Relaxed structures from a DFT study of the Si vacancy at the Si core of the Frank partial of vacancy type in SiC (P63mc)

They can include metastable forms and reference structures, such as a clean host or a free molecule. Learned potentials proposed many of the starting structures, and made any amorphous part.

The defect in the dipole's cell (C360Si359, charge -3, net moment 1 μB), relaxed in r2SCAN:
719
Lattice="15.9459 -19.0004 0.0069 16.0182 19.0004 0.1043 0 0 12.3107" pbc="T T T"
C 15.938 -9.07 0.033
C 21.255 -8.996 0.05
Si 19.473 -8.438 0.046
C 14.196 -6.484 0.046
Si 24.802 -8.029 0.066
C 19.478 -6.553 0.062
Si 15.982 -5.929 0.06
Si 21.234 -5.871 0.068
C 16.027 -4.059 0.087
C 21.239 -4.016 0.081
C 10.71 -3.704 0.061
Si 17.792 -3.438 0.087
Si 12.549 -3.334 0.09
Si 22.977 -3.336 0.093
C 17.86 -1.567 0.109
C 23.068 -1.485 0.133
Si 16.127 -0.934 0.126
Si 21.308 -0.928 0.115
C 16.112 0.93 0.144
C 21.229 0.904 0.105
Si 19.517 1.544 0.114
C 8.988 2.865 0.115
C 24.696 3.145 0.115
C 14.292 3.411 0.141
C 19.492 3.418 0.107
Si 10.733 3.747 0.143
Si 21.264 3.969 0.099
Si 16.034 4.055 0.124
C 26.588 5.296 0.109
C 10.689 5.605 0.109
Si 7.117 5.747 0.065
C 16.012 5.929 0.105
Si 12.459 6.377 0.108
Si 17.777 6.565 0.097
C 7.13 7.654 0.065
C 12.47 8.254 0.092
C 17.772 8.458 0.084
Si 10.662 8.688 0.086
Si 15.996 9.075 0.086
C 10.666 10.567 0.07
C 12.689 -1.508 0.164
Si 10.98 -0.868 0.219
C 28.215 -0.422 0.209
Si 14.384 1.551 0.176
C 11.041 0.92 0.277
Si 24.348 1.361 0.3
Si 9.221 1.024 0.39
Si 6.353 0.229 1.227
C 8.001 -3.317 1.409
Si 4.46 -2.308 1.429
C 4.499 -0.359 1.357
C 16.787 -16.756 1.488
C 18.621 -14.202 1.528
C 13.236 -14.035 1.52
Si 15.028 -13.494 1.524
C 15.046 -11.567 1.549
C 9.73 -11.075 1.538
Si 13.287 -10.821 1.543
C 7.947 -8.382 1.51
Si 11.516 -8.144 1.544
C 6.169 -5.675 1.483
Si 7.973 -5.225 1.467
C 2.638 -2.907 1.462
Si 0.796 0.316 1.457
Si 27.223 0.505 1.534
C 6.351 2.285 1.482
Si 2.658 2.873 1.48
Si 20.405 -13.52 1.551
C 20.405 -11.589 1.575
Si 18.608 -10.999 1.564
C 18.6 -9.099 1.58
C 13.269 -8.923 1.559
C 23.928 -8.747 1.604
Si 16.83 -8.457 1.576
Si 22.121 -8.306 1.596
C 16.843 -6.568 1.596
C 22.119 -6.443 1.606
C 11.521 -6.259 1.557
Si 18.61 -5.939 1.603
Si 13.34 -5.83 1.587
Si 23.873 -5.714 1.612
C 18.639 -4.069 1.623
C 13.397 -3.98 1.625
C 23.847 -3.907 1.619
Si 15.182 -3.417 1.63
Si 20.391 -3.409 1.625
Si 9.818 -3.01 1.603
Si 25.493 -2.96 1.606
C 29.136 -2.977 1.614
C 20.459 -1.555 1.649
Si 24.209 -1.094 1.614
C 30.938 -0.314 1.59
C 25.304 0.435 1.602
Si 22.203 1.507 1.611
C 27.374 2.519 1.6
Si 29.183 3.011 1.597
Si 8.036 3.308 1.629
C 22.097 3.369 1.643
Si 23.89 3.822 1.647
C 8.03 5.218 1.616
C 23.934 5.671 1.639
C 13.372 5.841 1.65
C 18.644 5.926 1.637
Si 25.761 6.021 1.633
Si 9.778 6.099 1.641
Si 15.129 6.535 1.642
Si 20.426 6.494 1.631
C 9.8 7.982 1.626
Si 7.985 8.377 1.606
C 15.125 8.42 1.628
C 20.422 8.383 1.62
Si 23.997 8.724 1.625
Si 13.331 8.945 1.628
Si 18.662 9.07 1.621
C 13.321 10.841 1.614
C 18.647 10.97 1.61
Si 11.512 11.312 1.606
Si 22.206 11.413 1.607
Si 16.863 11.628 1.61
C 11.498 13.226 1.598
C 16.85 13.547 1.599
Si 13.232 14.086 1.607
Si 18.643 14.17 1.588
Si 14.982 16.749 1.588
C 15.271 -1.553 1.667
Si 13.548 -0.914 1.7
Si 18.718 -0.936 1.652
C 13.563 0.928 1.728
C 18.68 0.927 1.658
Si 16.955 1.561 1.676
C 11.678 3.322 1.693
C 16.895 3.438 1.662
Si 13.41 3.99 1.677
Si 18.65 4.048 1.65
C 9.95 -1.178 1.788
Si 11.826 1.508 1.79
C 8.765 -0.069 2.038
C 7.286 -0.561 2.609
Si 7.183 -2.511 2.903
Si 3.569 0.302 2.934
C 14.052 -16.695 3.039
Si 15.871 -16.105 3.034
Si 8.851 -7.848 3.048
C 8.836 -5.946 3.024
Si 5.316 -4.95 3.015
C 5.352 -3.005 2.977
C 1.738 -0.329 2.982
C 3.59 2.236 3.011
Si 5.402 2.907 3.031
C 15.918 -14.173 3.061
Si 17.711 -13.56 3.071
Si 12.388 -13.299 3.062
C 17.721 -11.638 3.097
C 12.39 -11.375 3.081
Si 15.942 -10.972 3.092
Si 21.266 -10.886 3.123
Si 10.641 -10.564 3.074
C 15.938 -9.072 3.109
C 21.254 -9 3.13
C 10.606 -8.667 3.079
Si 14.18 -8.364 3.103
Si 19.475 -8.436 3.124
Si 24.804 -8.038 3.148
C 14.197 -6.484 3.124
C 19.482 -6.549 3.14
C 24.807 -6.175 3.15
Si 15.983 -5.929 3.137
Si 21.239 -5.865 3.145
Si 10.663 -5.57 3.095
Si 26.527 -5.25 3.148
C 10.71 -3.704 3.139
C 26.495 -3.328 3.147
Si 28.18 -2.327 3.136
C 28.099 -0.275 3.135
Si 29.978 0.343 3.121
Si 26.564 3.317 3.144
C 5.386 4.871 3.083
Si 7.118 5.747 3.143
C 7.13 7.653 3.143
C 10.668 10.564 3.148
C 21.307 10.845 3.148
Si 19.543 11.582 3.146
C 14.159 13.478 3.146
C 19.535 13.502 3.129
Si 15.936 14.183 3.137
C 15.92 16.107 3.126
Si 17.735 16.747 3.106
C 16.028 -4.059 3.165
C 21.252 -4.005 3.157
Si 17.793 -3.437 3.165
Si 12.549 -3.334 3.168
Si 22.997 -3.315 3.154
C 17.861 -1.566 3.189
C 12.688 -1.508 3.241
C 23.154 -1.43 3.16
Si 16.128 -0.934 3.205
Si 21.358 -0.904 3.169
C 16.12 0.93 3.222
C 21.281 0.916 3.174
Si 24.497 1.253 3.205
Si 19.555 1.54 3.189
C 8.988 2.865 3.193
C 24.731 3.104 3.159
C 14.293 3.41 3.218
C 19.496 3.416 3.188
Si 10.732 3.747 3.221
Si 21.265 3.969 3.184
Si 16.036 4.054 3.201
C 26.613 5.261 3.165
C 10.689 5.605 3.187
C 21.28 5.844 3.174
C 16.012 5.928 3.182
Si 23.08 6.331 3.17
Si 12.46 6.376 3.186
Si 17.777 6.565 3.174
C 23.076 8.211 3.165
C 12.471 8.251 3.17
C 17.771 8.458 3.162
Si 10.664 8.686 3.163
Si 21.325 8.951 3.159
Si 15.996 9.074 3.164
C 15.98 10.973 3.151
Si 14.18 11.55 3.153
Si 10.979 -0.868 3.297
Si 14.388 1.551 3.254
C 11.04 0.92 3.354
Si 9.221 1.024 3.467
Si 6.354 0.229 4.305
C 4.503 -0.359 4.435
Si 7.973 -5.225 4.545
C 8.001 -3.317 4.487
C 2.64 -2.907 4.539
Si 4.461 -2.308 4.507
Si 0.794 0.317 4.533
C 16.79 -16.756 4.569
C 18.621 -14.202 4.606
C 13.242 -14.032 4.601
Si 15.033 -13.492 4.606
Si 20.405 -13.52 4.629
C 15.047 -11.567 4.628
C 9.735 -11.09 4.609
Si 18.608 -10.999 4.642
Si 13.288 -10.822 4.623
C 13.269 -8.924 4.636
C 7.95 -8.381 4.588
Si 11.518 -8.142 4.622
C 11.522 -6.258 4.635
C 6.169 -5.675 4.561
C 6.351 2.286 4.56
Si 2.661 2.873 4.56
C 20.404 -11.59 4.654
C 18.6 -9.098 4.658
C 23.928 -8.751 4.683
Si 16.831 -8.458 4.654
Si 22.122 -8.306 4.673
C 16.845 -6.567 4.673
C 22.121 -6.441 4.683
Si 18.612 -5.936 4.68
Si 13.341 -5.829 4.664
Si 23.872 -5.707 4.686
C 18.646 -4.065 4.698
C 13.396 -3.979 4.703
C 23.847 -3.894 4.691
Si 15.181 -3.416 4.707
Si 20.401 -3.4 4.697
Si 9.818 -3.01 4.681
Si 25.496 -2.957 4.689
C 29.123 -2.943 4.681
C 15.268 -1.553 4.742
C 20.489 -1.544 4.71
Si 24.235 -1.068 4.693
Si 18.736 -0.935 4.721
C 30.913 -0.313 4.664
C 25.361 0.444 4.687
Si 27.236 0.522 4.683
C 18.699 0.927 4.734
Si 22.28 1.468 4.723
C 27.387 2.528 4.693
Si 29.197 3.02 4.69
Si 8.036 3.308 4.707
C 22.118 3.341 4.714
C 16.895 3.437 4.739
Si 23.905 3.791 4.701
Si 18.649 4.046 4.725
C 8.031 5.218 4.694
C 23.943 5.651 4.702
C 13.372 5.84 4.728
C 18.642 5.926 4.713
Si 25.767 6 4.705
Si 9.778 6.099 4.718
Si 15.129 6.534 4.72
Si 20.421 6.5 4.706
C 9.801 7.982 4.704
Si 7.985 8.375 4.684
C 15.126 8.419 4.705
C 20.418 8.388 4.698
Si 23.999 8.724 4.7
Si 13.332 8.941 4.706
Si 18.66 9.071 4.698
C 13.322 10.835 4.692
C 18.646 10.971 4.687
Si 11.515 11.306 4.688
Si 22.207 11.412 4.685
Si 16.863 11.628 4.687
C 11.501 13.218 4.682
C 16.852 13.546 4.675
Si 13.228 14.09 4.68
Si 18.644 14.17 4.666
Si 14.982 16.752 4.664
Si 13.546 -0.914 4.776
C 13.562 0.928 4.804
Si 16.967 1.56 4.752
C 11.678 3.322 4.77
Si 13.411 3.99 4.754
C 9.95 -1.178 4.866
Si 11.826 1.508 4.866
C 8.765 -0.069 5.116
C 7.286 -0.561 5.687
Si 7.183 -2.511 5.981
Si 3.569 0.302 6.009
C 14.051 -16.695 6.123
Si 15.871 -16.106 6.119
C 15.918 -14.173 6.142
Si 12.387 -13.3 6.147
Si 10.64 -10.564 6.148
Si 8.851 -7.848 6.126
C 8.836 -5.946 6.102
Si 5.316 -4.95 6.093
C 5.352 -3.005 6.055
C 1.738 -0.329 6.054
C 3.59 2.236 6.09
Si 5.402 2.907 6.11
Si 17.711 -13.56 6.15
C 17.72 -11.638 6.175
C 12.39 -11.375 6.159
Si 15.942 -10.972 6.172
Si 21.266 -10.886 6.201
C 15.938 -9.072 6.187
C 21.254 -9 6.207
C 10.606 -8.667 6.154
Si 14.18 -8.364 6.181
Si 19.475 -8.436 6.202
Si 24.804 -8.038 6.224
C 14.197 -6.484 6.201
C 19.482 -6.549 6.217
C 24.806 -6.175 6.223
Si 15.983 -5.929 6.214
Si 21.239 -5.865 6.222
Si 10.663 -5.57 6.173
Si 26.527 -5.25 6.229
C 16.028 -4.059 6.24
C 21.252 -4.005 6.233
C 10.71 -3.704 6.217
Si 17.793 -3.437 6.239
Si 12.549 -3.334 6.245
Si 22.997 -3.315 6.229
C 26.495 -3.328 6.229
Si 28.18 -2.327 6.229
C 23.154 -1.429 6.231
C 28.097 -0.276 6.224
Si 29.977 0.343 6.222
Si 24.504 1.252 6.164
C 24.728 3.102 6.24
Si 21.264 3.971 6.244
C 5.386 4.871 6.161
C 26.612 5.259 6.243
Si 7.118 5.747 6.221
C 21.28 5.845 6.24
Si 23.08 6.331 6.234
C 7.13 7.653 6.221
C 23.076 8.211 6.235
C 12.471 8.251 6.248
C 17.771 8.458 6.24
Si 10.664 8.686 6.242
Si 21.325 8.951 6.234
Si 15.997 9.074 6.241
C 10.668 10.564 6.228
C 21.307 10.845 6.225
C 15.98 10.973 6.229
Si 14.18 11.55 6.226
Si 19.543 11.582 6.223
C 14.159 13.477 6.214
C 19.535 13.502 6.207
Si 15.936 14.183 6.211
C 15.92 16.106 6.198
Si 17.735 16.747 6.181
C 17.86 -1.566 6.254
C 12.688 -1.508 6.319
Si 16.128 -0.934 6.276
Si 21.359 -0.904 6.25
C 16.118 0.93 6.293
C 21.283 0.917 6.272
Si 19.554 1.541 6.273
Si 14.388 1.551 6.328
C 8.988 2.865 6.271
Si 26.563 3.314 6.25
C 14.292 3.41 6.296
C 19.495 3.417 6.261
Si 10.732 3.747 6.299
Si 16.035 4.054 6.277
C 10.689 5.605 6.265
C 16.012 5.928 6.26
Si 12.46 6.376 6.264
Si 17.777 6.565 6.251
Si 10.979 -0.868 6.375
C 11.04 0.92 6.431
Si 9.221 1.024 6.545
Si 6.353 0.229 7.383
C 4.499 -0.359 7.513
C 6.169 -5.675 7.639
Si 7.973 -5.225 7.623
C 8.001 -3.317 7.565
C 2.638 -2.907 7.616
Si 4.46 -2.308 7.584
Si 0.796 0.315 7.608
C 6.351 2.285 7.638
Si 2.658 2.873 7.64
C 16.787 -16.757 7.65
C 18.621 -14.202 7.684
C 13.235 -14.036 7.682
Si 15.027 -13.495 7.688
Si 20.404 -13.52 7.707
C 15.046 -11.568 7.706
C 20.405 -11.589 7.732
C 9.73 -11.076 7.68
Si 18.608 -10.999 7.72
Si 13.287 -10.822 7.703
C 18.6 -9.099 7.735
C 13.269 -8.923 7.713
Si 16.83 -8.457 7.731
C 7.947 -8.382 7.665
Si 11.516 -8.144 7.7
C 11.521 -6.259 7.713
Si 13.34 -5.83 7.742
C 29.136 -2.978 7.748
C 30.938 -0.315 7.738
Si 18.643 14.17 7.743
Si 14.982 16.749 7.739
C 23.928 -8.747 7.762
Si 22.121 -8.306 7.75
C 16.843 -6.568 7.75
C 22.119 -6.443 7.76
Si 18.61 -5.939 7.757
Si 23.873 -5.713 7.761
C 18.639 -4.069 7.774
C 13.397 -3.98 7.78
C 23.846 -3.906 7.763
Si 15.182 -3.416 7.784
Si 20.391 -3.409 7.769
Si 9.818 -3.01 7.759
Si 25.493 -2.961 7.773
C 15.271 -1.552 7.818
C 20.458 -1.555 7.77
Si 24.208 -1.096 7.776
Si 18.716 -0.936 7.79
C 25.296 0.437 7.778
Si 27.223 0.501 7.838
C 18.678 0.927 7.807
Si 22.184 1.512 7.838
Si 16.953 1.561 7.826
C 27.373 2.517 7.788
Si 29.182 3.009 7.783
Si 8.036 3.308 7.785
C 11.678 3.322 7.848
C 16.894 3.438 7.816
C 22.093 3.372 7.786
Si 23.888 3.82 7.759
Si 13.41 3.99 7.832
Si 18.65 4.048 7.8
C 8.03 5.218 7.772
C 23.933 5.67 7.765
C 13.372 5.841 7.805
C 18.644 5.927 7.791
Si 25.76 6.02 7.778
Si 9.778 6.099 7.796
Si 15.129 6.535 7.797
Si 20.425 6.494 7.783
C 9.8 7.982 7.782
Si 7.985 8.377 7.763
C 15.125 8.42 7.783
C 20.422 8.384 7.776
Si 23.997 8.724 7.775
Si 13.331 8.945 7.783
Si 18.662 9.07 7.776
C 13.321 10.841 7.769
C 18.647 10.97 7.765
Si 11.512 11.312 7.769
Si 22.206 11.413 7.763
Si 16.863 11.628 7.765
C 11.498 13.226 7.766
C 16.85 13.547 7.752
Si 13.232 14.086 7.752
C 9.95 -1.178 7.944
Si 13.548 -0.913 7.853
C 13.562 0.928 7.88
Si 11.826 1.508 7.943
C 8.764 -0.069 8.194
C 7.285 -0.561 8.764
C 5.351 -3.005 9.132
Si 7.182 -2.511 9.059
C 1.734 -0.33 9.135
Si 3.565 0.301 9.088
Si 24.34 1.359 9.092
C 14.032 -16.71 9.206
Si 15.85 -16.113 9.199
C 15.916 -14.176 9.219
Si 17.707 -13.563 9.227
Si 12.376 -13.299 9.229
C 12.388 -11.371 9.237
Si 15.944 -10.969 9.249
Si 10.637 -10.569 9.227
C 10.603 -8.669 9.233
Si 8.85 -7.85 9.204
C 8.836 -5.947 9.18
Si 5.316 -4.95 9.171
C 28.214 -0.423 9.155
C 3.589 2.235 9.168
Si 5.401 2.906 9.187
C 5.385 4.871 9.238
C 17.721 -11.639 9.252
Si 21.266 -10.884 9.279
C 15.938 -9.07 9.263
C 21.255 -8.996 9.286
Si 14.179 -8.364 9.258
Si 19.473 -8.438 9.28
Si 24.802 -8.029 9.305
C 19.478 -6.553 9.295
C 14.196 -6.484 9.278
C 24.804 -6.161 9.306
Si 15.982 -5.929 9.292
Si 21.234 -5.87 9.299
Si 10.663 -5.57 9.251
Si 26.522 -5.227 9.314
C 16.027 -4.059 9.318
C 21.238 -4.016 9.308
C 10.71 -3.704 9.294
Si 17.792 -3.438 9.317
Si 12.549 -3.334 9.323
Si 22.977 -3.335 9.291
C 26.488 -3.296 9.317
Si 28.2 -2.31 9.289
C 17.86 -1.566 9.335
C 23.068 -1.482 9.261
Si 21.307 -0.929 9.304
Si 29.942 0.314 9.296
C 21.222 0.904 9.34
Si 19.512 1.545 9.348
C 8.988 2.865 9.349
C 24.694 3.141 9.286
Si 26.553 3.338 9.347
C 19.49 3.419 9.342
Si 21.262 3.971 9.331
C 26.588 5.294 9.299
C 10.689 5.605 9.342
Si 7.117 5.747 9.299
C 21.28 5.841 9.327
C 16.012 5.929 9.338
Si 23.082 6.323 9.317
Si 12.459 6.377 9.341
Si 17.777 6.565 9.329
C 7.13 7.654 9.299
C 23.079 8.205 9.315
C 12.47 8.254 9.325
C 17.772 8.458 9.317
Si 10.662 8.688 9.319
Si 21.327 8.949 9.313
Si 15.996 9.075 9.319
C 10.666 10.567 9.306
C 21.307 10.844 9.303
C 15.98 10.975 9.307
Si 14.18 11.554 9.306
Si 19.543 11.582 9.301
C 14.158 13.482 9.296
C 19.534 13.502 9.285
Si 15.935 14.184 9.29
C 15.919 16.105 9.278
Si 17.732 16.747 9.26
C 12.689 -1.508 9.396
Si 16.127 -0.934 9.356
C 16.112 0.931 9.371
Si 14.384 1.551 9.406
C 14.291 3.411 9.373
Si 10.733 3.747 9.376
Si 16.034 4.055 9.355
Si 10.98 -0.868 9.452
C 11.041 0.92 9.509
Si 9.221 1.024 9.623
Si 6.352 0.229 10.46
C 8.001 -3.317 10.642
C 4.499 -0.359 10.59
C 16.784 -16.76 10.725
C 7.947 -8.383 10.743
C 6.169 -5.675 10.716
Si 7.973 -5.225 10.701
C 2.637 -2.907 10.694
Si 4.459 -2.308 10.662
Si 0.786 0.312 10.688
C 6.351 2.285 10.716
Si 2.655 2.872 10.715
C 18.62 -14.203 10.762
C 13.251 -14.013 10.756
Si 15.027 -13.485 10.761
Si 20.403 -13.521 10.784
C 15.053 -11.558 10.783
C 20.404 -11.59 10.809
C 9.727 -11.085 10.764
Si 18.607 -11 10.797
Si 13.289 -10.821 10.778
C 18.599 -9.1 10.813
C 13.269 -8.922 10.791
C 23.928 -8.746 10.838
Si 16.829 -8.458 10.809
Si 22.125 -8.297 10.828
Si 11.516 -8.145 10.777
C 16.842 -6.568 10.828
C 22.126 -6.427 10.838
C 11.521 -6.259 10.79
Si 18.608 -5.94 10.836
Si 13.34 -5.83 10.819
Si 23.881 -5.674 10.842
C 23.857 -3.843 10.846
Si 9.818 -3.01 10.837
C 29.134 -2.96 10.836
Si 25.493 -2.831 10.845
C 30.923 -0.325 10.819
Si 29.11 3.004 10.846
C 8.03 5.218 10.849
Si 7.984 8.378 10.84
C 13.322 10.841 10.847
C 18.647 10.97 10.842
Si 11.513 11.314 10.843
Si 22.206 11.412 10.84
Si 16.863 11.629 10.843
C 11.502 13.225 10.837
C 16.85 13.547 10.831
Si 13.231 14.097 10.835
Si 18.643 14.17 10.821
Si 14.98 16.747 10.819
C 18.638 -4.069 10.854
C 13.397 -3.98 10.858
Si 15.182 -3.417 10.862
Si 20.391 -3.412 10.853
C 15.272 -1.552 10.898
C 20.463 -1.555 10.865
Si 23.942 -1.039 10.853
Si 13.548 -0.913 10.932
Si 18.715 -0.938 10.877
C 23.911 0.783 10.854
C 18.664 0.925 10.889
Si 22.104 1.442 10.874
Si 16.943 1.56 10.907
C 27.325 2.733 10.852
Si 8.036 3.308 10.862
C 11.678 3.322 10.926
C 22.103 3.31 10.869
C 16.892 3.438 10.895
Si 23.891 3.78 10.858
Si 13.41 3.991 10.91
Si 18.645 4.05 10.881
C 23.929 5.642 10.857
C 13.372 5.841 10.883
C 18.643 5.928 10.869
Si 25.757 6.006 10.861
Si 9.778 6.1 10.874
Si 15.129 6.536 10.875
Si 20.424 6.499 10.863
C 9.8 7.983 10.86
C 15.125 8.421 10.861
C 20.421 8.386 10.854
Si 23.997 8.722 10.855
Si 13.331 8.945 10.861
Si 18.661 9.071 10.854
C 9.951 -1.178 11.021
C 13.562 0.928 10.959
Si 11.825 1.508 11.022
C 8.765 -0.069 11.272
C 7.286 -0.561 11.842
Si 7.182 -2.511 12.136
Si 5.316 -4.95 12.248
C 5.351 -3.005 12.21
C 1.734 -0.33 12.213
Si 3.565 0.302 12.165
C 3.589 2.235 12.244
C 14.033 -16.708 12.267
Si 15.851 -16.112 12.265
C 15.916 -14.175 12.294
Si 17.707 -13.563 12.304
Si 12.376 -13.298 12.291
C 17.721 -11.639 12.331
C 12.388 -11.37 12.314
Si 15.944 -10.969 12.325
Si 10.638 -10.568 12.306
C 10.603 -8.669 12.311
Si 14.179 -8.364 12.336
Si 8.85 -7.849 12.281
C 8.836 -5.947 12.257
Si 10.663 -5.57 12.328
Si 5.401 2.906 12.264
C 5.385 4.871 12.315
Si 17.732 16.747 12.338
Si 21.266 -10.884 12.355
C 24.804 -6.162 12.377
Si 26.522 -5.228 12.373
C 26.488 -3.297 12.371
Si 28.199 -2.314 12.384
Si 29.947 0.318 12.355
Si 26.554 3.342 12.358
C 21.28 5.84 12.398
Si 23.083 6.323 12.399
C 23.079 8.206 12.395
Si 21.327 8.949 12.391
C 21.307 10.844 12.381
C 15.98 10.975 12.384
Si 14.18 11.554 12.384
Si 19.543 11.582 12.379
C 14.158 13.482 12.376
C 19.534 13.502 12.363
Si 15.935 14.184 12.369
C 15.92 16.105 12.358
